Relaxed structures: In0.1875Al0.6875Ga0.125Sb/InAs0.75Sb0.25 on InAs0.75Sb0.25(110)

Each layer is strained to the substrate's lattice, and an alloy is one quasirandom cell.

Bulk In0.1875Al0.6875Ga0.125Sb, strained in its (110) plane (11 Al, 2 Ga, 3 In and 16 Sb atoms), relaxed in r2SCAN+rVV10:
32
Lattice="8.7625 0 0 0 12.392 0 0 0 8.8264" pbc="T T T"
Sb 2.181 4.725 1.025
Sb 2.275 10.842 1.018
Al 4.416 0.002 1.079
In 8.731 0.003 1.076
Sb 6.577 4.629 1.092
Al 4.409 6.202 1.076
Ga 8.729 6.202 1.077
Sb 6.491 10.738 1.107
Sb 4.466 1.474 3.309
In 2.207 3.125 3.32
Al 6.558 3.122 3.32
Sb 4.467 7.657 3.317
Sb 8.679 7.672 3.3
In 2.2 9.282 3.325
Ga 6.562 9.265 3.324
Sb 8.68 1.545 3.395
Al 4.411 -0.001 5.542
Sb 6.56 4.643 5.525
Al 4.41 6.204 5.54
Al 8.729 6.204 5.541
Sb 6.572 10.805 5.52
Al 8.732 12.388 5.544
Sb 2.198 4.742 5.597
Sb 2.189 10.911 5.602
Sb 8.755 1.638 7.637
Sb 4.396 1.566 7.725
Al 2.206 3.129 7.712
Al 6.562 3.124 7.712
Sb 4.391 7.742 7.712
Sb 8.751 7.755 7.73
Al 2.2 9.275 7.71
Al 6.561 9.272 7.714

Bulk InAs0.75Sb0.25, strained in its (110) plane (12 As, 16 In and 4 Sb atoms), relaxed in r2SCAN+rVV10:
32
Lattice="8.7625 0 0 0 12.392 0 0 0 8.767" pbc="T T T"
In 0.013 0.004 1.116
As 2.176 4.617 1.142
As 6.591 10.867 1.147
As 6.587 4.62 1.158
In 0.004 6.138 1.202
In 4.377 6.119 1.186
As 2.172 10.871 1.15
In 4.371 12.315 1.196
In 6.573 2.968 3.211
As 0.016 1.522 3.274
As 4.361 1.525 3.271
In 2.183 3.049 3.281
As 0.014 7.775 3.264
As 4.366 7.771 3.265
In 2.178 9.291 3.272
In 6.584 9.271 3.286
As 2.173 4.613 5.431
Sb 6.583 4.623 5.443
In 0.091 6.223 5.37
In 4.284 6.201 5.384
As 2.173 10.873 5.423
As 6.59 10.87 5.424
In 4.383 12.339 5.374
In 0 0.025 5.46
As 0.023 1.519 7.687
Sb 4.369 1.523 7.683
In 2.106 3.169 7.674
Sb 0.015 7.767 7.689
Sb 4.364 7.769 7.688
In 2.19 9.486 7.681
In 6.572 9.458 7.667
In 6.669 3.094 7.773

A superlattice of the two layers (22 Al, 24 As, 4 Ga, 38 In and 40 Sb atoms), relaxed in r2SCAN:
128
Lattice="8.7625 0 0 0 12.392 0 0 0 35.1868" pbc="T T T"
In 8.731 0.14 1.044
Sb 2.163 4.786 1.089
Al 4.41 6.224 1.144
Sb 2.257 10.966 1.118
Al 4.418 0.052 1.205
Sb 6.593 4.68 1.214
Ga 8.726 6.258 1.193
Sb 6.512 10.84 1.175
Sb 4.474 1.564 3.397
Sb 8.677 1.621 3.421
In 2.205 3.193 3.389
Al 6.566 3.202 3.438
Sb 4.471 7.734 3.355
Sb 8.675 7.749 3.387
In 2.194 9.35 3.385
Ga 6.569 9.348 3.38
Al 4.41 0.075 5.609
Al 8.735 0.067 5.575
Sb 6.558 4.735 5.623
Al 4.409 6.295 5.594
Al 8.733 6.281 5.618
Sb 6.571 10.883 5.584
Sb 2.202 4.823 5.662
Sb 2.192 10.983 5.666
Sb 8.757 1.712 7.677
Sb 4.396 1.647 7.781
Al 2.206 3.208 7.78
Al 6.563 3.199 7.791
Sb 4.39 7.828 7.769
Sb 8.754 7.843 7.79
Al 2.201 9.362 7.786
Al 6.563 9.356 7.783
Sb 2.181 4.8 9.927
Ga 8.733 6.282 9.949
Sb 2.277 10.922 9.927
Al 4.413 0.084 9.952
In 8.735 0.09 9.959
Sb 6.579 4.712 9.99
Al 4.407 6.28 9.951
Sb 6.491 10.824 10.002
Sb 4.468 1.568 12.164
In 2.21 3.219 12.247
Al 6.559 3.212 12.22
Sb 4.465 7.731 12.192
Sb 8.68 7.758 12.158
Ga 6.56 9.346 12.222
In 2.204 9.366 12.247
Sb 8.681 1.636 12.283
Al 4.415 0.09 14.378
Al 8.728 0.089 14.432
Sb 6.566 4.716 14.436
Al 4.414 6.289 14.42
Al 8.727 6.288 14.378
Sb 6.571 10.891 14.422
Sb 2.193 4.825 14.545
Sb 2.191 11.011 14.521
Sb 4.389 1.672 16.523
Sb 8.753 7.865 16.524
Sb 8.754 1.665 16.581
Al 6.572 3.205 16.642
Sb 4.389 7.875 16.551
Al 2.19 3.2 16.675
Al 2.187 9.39 16.652
Al 6.574 9.4 16.661
As 2.195 4.554 18.731
As 6.567 4.568 18.679
In 0.006 6.086 18.722
As 2.191 10.738 18.7
As 6.57 10.75 18.717
In 4.369 12.264 18.699
In 4.375 6.1 18.75
In 0.01 12.255 18.758
In 6.57 2.881 20.736
As 4.359 1.421 20.827
As 0.018 7.685 20.831
As 0.016 1.425 20.882
In 2.186 2.963 20.862
As 4.363 7.682 20.878
In 2.186 9.211 20.868
In 6.577 9.179 20.881
In 0.087 6.138 22.948
As 2.167 4.521 23.014
Sb 6.586 4.52 22.992
In 4.286 6.097 22.982
As 2.17 10.796 23.011
As 6.592 10.786 23.011
In 4.385 12.259 22.958
In 8.758 12.342 23.075
As 0.022 1.441 25.292
Sb 4.37 1.437 25.279
In 6.668 3.016 25.345
In 2.107 3.086 25.26
Sb 0.013 7.674 25.283
Sb 4.366 7.675 25.282
In 2.19 9.395 25.259
In 6.57 9.369 25.25
As 2.176 4.539 27.488
As 6.586 4.535 27.506
As 2.172 10.787 27.491
As 6.588 10.779 27.495
In 0.009 12.308 27.475
In 4.379 6.039 27.56
In 0.001 6.059 27.585
In 4.371 12.234 27.573
As 0.015 1.434 29.628
In 6.572 2.884 29.565
In 2.184 2.96 29.612
As 4.366 7.692 29.641
In 2.177 9.208 29.61
In 6.584 9.191 29.636
As 4.361 1.433 29.667
As 0.014 7.688 29.666
As 2.176 4.536 31.743
Sb 6.577 4.557 31.786
In 0.094 6.146 31.798
In 4.278 6.121 31.762
As 2.172 10.782 31.761
As 6.586 10.795 31.768
In 0.002 12.329 31.813
In 4.375 12.262 31.797
As 0.023 1.509 33.977
In 2.123 3.12 33.982
In 6.556 9.347 33.972
In 2.203 9.389 34.002
Sb 4.372 1.44 34.139
In 6.655 3.035 34.11
Sb 0.011 7.684 34.148
Sb 4.365 7.654 34.096
